Relaxed structures from a DFT study of C on P's site next to interstitial H in InP (F-43m)

They can include metastable forms, forms that only their symmetry keeps from distorting, and reference structures, such as a clean host or a free molecule. Many lattices were held, and may come from another functional. Learned potentials proposed many of the starting structures, and made any amorphous part.

A supercell with the defect (1 C, 1 H, 32 In and 31 P atoms), relaxed in HSE06:
65
Lattice="0 0 11.8134 0 11.8135 0 -11.8135 0 0" pbc="T T T"
In -5.891 0.022 0.007
In -2.973 8.87 0.047
In -8.856 2.943 0.05
In -2.832 3.067 0.219
H -0.971 4.878 1.029
P -10.397 1.525 1.507
P -4.42 1.485 1.488
P -7.357 4.426 1.48
P -4.374 7.321 1.512
P -10.294 7.423 1.507
P -7.361 10.354 1.5
P -1.478 10.358 1.477
C -1.639 4.254 1.653
In -2.832 5.687 2.839
In -8.898 0.021 2.945
In -0.22 3.053 2.854
In -5.887 8.82 2.947
In -5.908 2.929 2.977
In -8.856 5.857 2.963
In -0.048 8.867 2.964
In -2.981 11.808 2.974
P -7.406 1.466 4.441
P -1.5 1.477 4.43
P -10.397 4.401 4.381
P -4.42 4.418 4.422
P -1.502 7.325 4.379
P -7.394 7.369 4.425
P -10.351 10.331 4.426
P -4.444 10.313 4.441
In -0.011 0.017 5.89
In -2.981 2.933 5.913
In -8.898 2.962 5.884
In -11.809 5.914 5.876
In -5.891 5.9 5.885
In -2.951 8.823 5.881
In -8.864 8.862 5.896
In -5.918 11.809 5.912
P -10.351 1.482 7.389
P -4.443 1.466 7.407
P -7.361 4.407 7.365
P -1.478 4.43 7.362
P -10.338 7.382 7.38
P -4.427 7.371 7.388
P -7.391 10.331 7.389
P -1.504 10.356 7.363
In -8.811 5.913 8.813
In 0 8.91 8.811
In -8.864 0.011 8.857
In -2.95 0.025 8.896
In -0.047 2.944 8.853
In -5.886 2.96 8.9
In -2.973 5.861 8.851
In -5.899 8.863 8.857
P -10.293 4.4 10.298
P -7.371 7.38 10.341
P -1.519 7.429 10.292
P -10.338 10.342 10.339
P -4.426 10.332 10.349
P -7.393 1.482 10.351
P -1.502 1.527 10.395
P -4.373 4.394 10.399
In -11.504 6.232 11.489
In -11.809 0.031 11.807
In -5.871 5.911 11.809
In -8.812 8.908 11.807

A supercell with the defect (1 C, 1 H, 32 In and 31 P atoms), relaxed in PBEsol:
65
Lattice="0 0 11.8134 0 11.8135 0 -11.8135 0 0" pbc="T T T"
In -5.892 0.023 0.007
In -2.977 8.87 0.05
In -8.856 2.945 0.052
In -2.827 3.068 0.221
H -0.947 4.882 1.024
P -10.398 1.526 1.508
P -4.418 1.487 1.487
P -7.354 4.425 1.482
P -4.371 7.316 1.518
P -10.293 7.422 1.508
P -7.361 10.353 1.5
P -1.478 10.361 1.475
C -1.632 4.255 1.652
In -2.827 5.686 2.839
In -8.899 0.021 2.944
In -0.219 3.051 2.855
In -5.887 8.819 2.947
In -5.908 2.927 2.98
In -8.857 5.855 2.962
In -0.049 8.867 2.96
In -2.982 11.807 2.974
P -7.408 1.464 4.442
P -1.502 1.477 4.43
P -10.399 4.399 4.381
P -4.418 4.419 4.42
P -1.503 7.324 4.377
P -7.395 7.369 4.425
P -10.352 10.33 4.424
P -4.444 10.312 4.441
In -0.011 0.016 5.889
In -2.983 2.934 5.914
In -8.899 2.963 5.886
In -11.808 5.917 5.876
In -5.892 5.9 5.883
In -2.95 8.822 5.88
In -8.865 8.863 5.896
In -5.918 11.808 5.912
P -10.353 1.482 7.389
P -4.444 1.465 7.408
P -7.36 4.406 7.367
P -1.479 4.432 7.36
P -10.337 7.382 7.38
P -4.429 7.372 7.386
P -7.391 10.332 7.389
P -1.506 10.357 7.363
In -8.812 5.915 8.815
In -2.978 5.859 8.849
In 0 8.91 8.811
In -8.866 0.012 8.857
In -2.951 0.026 8.898
In -0.049 2.946 8.852
In -5.887 2.96 8.902
In -5.9 8.865 8.857
P -10.292 4.398 10.297
P -7.367 7.379 10.342
P -1.529 7.435 10.286
P -10.337 10.34 10.339
P -4.427 10.333 10.35
P -7.395 1.482 10.352
P -1.503 1.529 10.396
P -4.371 4.389 10.404
In -11.512 6.235 11.484
In -11.807 0.031 11.804
In -5.869 5.91 11.81
In -8.812 8.905 11.805

A supercell with the defect (1 C, 1 H, 32 In and 31 P atoms), relaxed in RPBE:
65
Lattice="0 0 11.8134 0 11.8135 0 -11.8135 0 0" pbc="T T T"
In -5.89 0.024 0.006
In -8.814 8.903 -0.001
In -8.857 2.941 0.055
In -2.979 8.871 0.052
In -2.825 3.072 0.212
H -0.947 4.897 1.011
P -10.397 1.523 1.511
P -4.416 1.491 1.483
P -7.354 4.425 1.481
P -4.374 7.318 1.52
P -10.296 7.419 1.516
P -7.359 10.355 1.502
P -1.479 10.362 1.476
C -1.619 4.27 1.637
In -0.209 3.059 2.848
In -2.825 5.695 2.836
In -8.898 0.019 2.945
In -5.889 8.819 2.948
In -5.907 2.927 2.98
In -8.857 5.852 2.966
In -0.052 8.868 2.963
In -2.982 11.811 2.974
P -7.407 1.464 4.443
P -1.494 1.483 4.424
P -10.397 4.397 4.384
P -4.416 4.423 4.416
P -1.505 7.325 4.38
P -7.397 7.369 4.427
P -10.351 10.328 4.425
P -4.444 10.314 4.441
In -0.009 0.019 5.887
In -2.981 2.933 5.91
In -8.898 2.961 5.887
In -11.807 5.918 5.877
In -5.89 5.902 5.882
In -2.951 8.824 5.882
In -8.867 8.862 5.899
In -5.917 11.807 5.913
P -10.351 1.481 7.391
P -4.443 1.465 7.407
P -7.358 4.405 7.364
P -1.478 4.432 7.358
P -10.339 7.38 7.385
P -4.428 7.372 7.388
P -7.391 10.33 7.391
P -1.506 10.359 7.361
In -8.813 5.906 8.816
In -2.979 5.855 8.849
In -0.007 8.908 8.813
In -8.866 0.008 8.859
In -2.951 0.025 8.897
In -0.052 2.943 8.851
In -5.889 2.959 8.901
In -5.901 8.863 8.858
P -10.295 4.39 10.3
P -7.373 7.377 10.343
P -1.534 7.43 10.29
P -10.339 10.336 10.341
P -4.428 10.332 10.349
P -7.396 1.48 10.352
P -1.505 1.527 10.395
P -4.374 4.387 10.402
In -11.515 6.228 11.491
In -11.807 0.03 11.803
In -5.87 5.911 11.809

A supercell with the defect (1 C, 1 H, 32 In and 31 P atoms), relaxed in r2SCAN:
65
Lattice="0 0 11.8134 0 11.8135 0 -11.8135 0 0" pbc="T T T"
In -5.89 0.021 0.007
In -8.856 2.938 0.048
In -2.978 8.87 0.046
In -2.831 3.07 0.21
H -0.964 4.888 1.018
P -10.396 1.522 1.506
P -4.417 1.489 1.486
P -7.361 4.426 1.481
P -4.378 7.321 1.513
P -10.296 7.418 1.511
P -7.361 10.354 1.5
P -1.478 10.356 1.477
C -1.632 4.263 1.643
In -0.212 3.06 2.847
In -2.831 5.696 2.837
In -8.897 0.022 2.947
In -5.887 8.822 2.948
In -5.908 2.933 2.974
In -8.856 5.859 2.968
In -0.045 8.868 2.966
In -2.978 11.811 2.971
P -7.403 1.466 4.441
P -1.495 1.482 4.425
P -10.396 4.401 4.385
P -4.417 4.421 4.418
P -1.501 7.326 4.381
P -7.392 7.37 4.428
P -10.349 10.331 4.428
P -4.441 10.317 4.44
In -0.01 0.019 5.888
In -2.978 2.936 5.909
In -8.897 2.96 5.885
In -11.81 5.914 5.881
In -5.89 5.9 5.886
In -2.951 8.825 5.881
In -8.863 8.862 5.899
In -5.915 11.809 5.911
P -10.349 1.479 7.39
P -4.441 1.467 7.404
P -7.361 4.407 7.366
P -1.478 4.43 7.365
P -10.338 7.381 7.382
P -4.428 7.372 7.388
P -7.389 10.331 7.39
P -1.503 10.357 7.363
In -8.814 5.91 8.815
In -0.003 8.908 8.812
In -8.863 0.008 8.858
In -2.951 0.026 8.895
In -0.045 2.941 8.852
In -5.887 2.958 8.898
In -2.977 5.86 8.851
In -5.902 8.862 8.858
P -10.296 4.396 10.302
P -7.373 7.378 10.342
P -1.523 7.427 10.293
P -10.338 10.338 10.34
P -4.428 10.333 10.348
P -7.392 1.479 10.35
P -1.501 1.525 10.395
P -4.378 4.394 10.399
In -11.52 6.218 11.502
In -11.81 0.026 11.806
In -5.877 5.91 11.81
In -8.814 8.905 11.811
